Relaxed surfaces of CuAuAs2Te2 (Cc)

Miller indices refer to the conventional cell with roughly a = 11.4 Å, b = 4.4 Å, c = 12.0 Å, beta = 105.0°. A slab's termination, or an adsorbate's site, needn't be the most stable one. Unless it was free, the lattice is the bulk crystal's, which may come from another functional.

A (110) slab (12 As, 6 Au, 6 Cu and 12 Te atoms), relaxed in r2SCAN with the first 12 atoms held:
36
Lattice="6.0983 0 0 -2.6201 11.8143 0 0 0 25.3115" pbc="T T F"
Te 0.867 7.428 11.348
Cu 0.964 10.01 11.35
As 4.195 0.51 11.681
As 3.873 4.673 11.894
Te 1.8 1.437 12.278
Au 4.46 7.092 12.406
Cu 1.711 3.978 12.739
Te -1.695 9.714 13.108
As 2.236 6.273 13.283
As 1.892 10.431 13.548
Te -0.678 3.742 13.832
Au 5.138 1.045 13.964
Te 2.369 7.716 6.983
As 5.837 0.679 7.633
As -0.652 4.983 7.587
Cu 2.546 10.138 7.737
Te 3.497 1.76 8.054
Au -0.071 7.382 8.173
Cu 3.404 4.249 8.569
As 3.772 6.594 8.935
Te -0.006 10.004 8.917
Te 0.982 4.12 9.516
As 3.684 10.837 9.673
Au 0.803 1.451 9.771
As 2.365 0.039 15.605
Cu -0.951 9.574 15.583
Te -0.893 7.008 15.713
As 2.237 4.356 16.289
Te 0.085 1.1 16.475
Au 2.69 6.791 16.715
Cu 0.03 3.657 16.964
Te 2.638 9.413 17.185
As 0.177 10.244 17.591
Au 3.364 0.941 17.748
As 0.551 5.923 17.659
Te 3.818 3.484 18.234

A (110) slab (24 As, 12 Au, 12 Cu and 24 Te atoms), relaxed in r2SCAN with the first 28 atoms held:
72
Lattice="12.1013 0 0 2.6407 11.9072 0 0 0 26.9129" pbc="T T F"
Te 5.12 2.302 11.216
Te 6.441 8.256 11.216
Au 2.549 3.161 11.348
Au 3.869 9.115 11.348
Te 8.385 1.747 12.949
Te 9.705 7.701 12.949
Cu 10.884 1.094 12.952
Cu 12.204 7.047 12.952
As 2.23 5.949 13.282
As 3.551 11.903 13.282
As 6.364 5.363 13.496
As 7.684 11.317 13.496
Te 2.334 2.134 13.879
Te 3.654 8.087 13.879
Au 8.599 4.266 14.008
Au 9.92 10.22 14.008
Cu 4.833 1.67 14.341
Cu 6.154 7.624 14.341
Te 11.171 3.753 14.709
Te 12.491 9.707 14.709
As 6.961 0.661 14.885
As 8.281 6.615 14.885
As 11.094 0.096 15.15
As 12.415 6.05 15.15
Te 5.12 4.054 15.433
Te 6.441 10.008 15.433
Au 2.549 4.913 15.565
Au 3.869 10.867 15.565
Au 3.573 8.2 8.411
Te 8.292 0.158 8.581
Te 9.639 6.131 8.563
As 1.937 4.181 9.131
As 3.338 10.474 9.198
As 6.371 3.668 9.269
Cu 11.97 5.444 9.285
As 7.636 9.652 9.265
Cu 13.25 11.383 9.313
Te 2.414 0.483 9.634
Au 8.582 2.591 9.79
Te 3.629 6.075 9.847
Au 9.861 8.567 9.781
Cu 6.151 5.832 10.283
Cu 7.42 11.809 10.271
Te 11.124 1.972 10.493
Te 12.421 7.949 10.483
As 8.357 4.963 10.572
As 9.617 10.931 10.586
As 12.375 4.18 11.231
As 13.688 10.117 11.289
Cu 10.858 3.004 17.128
As 2.202 7.924 17.227
Cu 12.21 9.065 17.194
Te 8.363 3.605 17.306
Te 9.691 9.55 17.296
As 0.82 1.735 17.511
As 5.1 1.116 17.794
As 6.4 7.081 17.872
Te 2.354 3.836 18.085
Te 3.728 9.926 18.096
Au 7.382 0.148 18.27
Au 8.691 6.136 18.282
Cu 4.875 3.395 18.541
Cu 6.227 9.39 18.52
Te 11.272 5.6 18.655
Te 12.609 11.558 18.717
As 11.258 1.902 19.187
As 6.981 2.413 19.22
As 12.616 7.791 19.178
As 8.301 8.419 19.245
Au 2.831 6.667 19.314
Te 6.371 11.753 19.574
Te 5.22 5.694 19.795
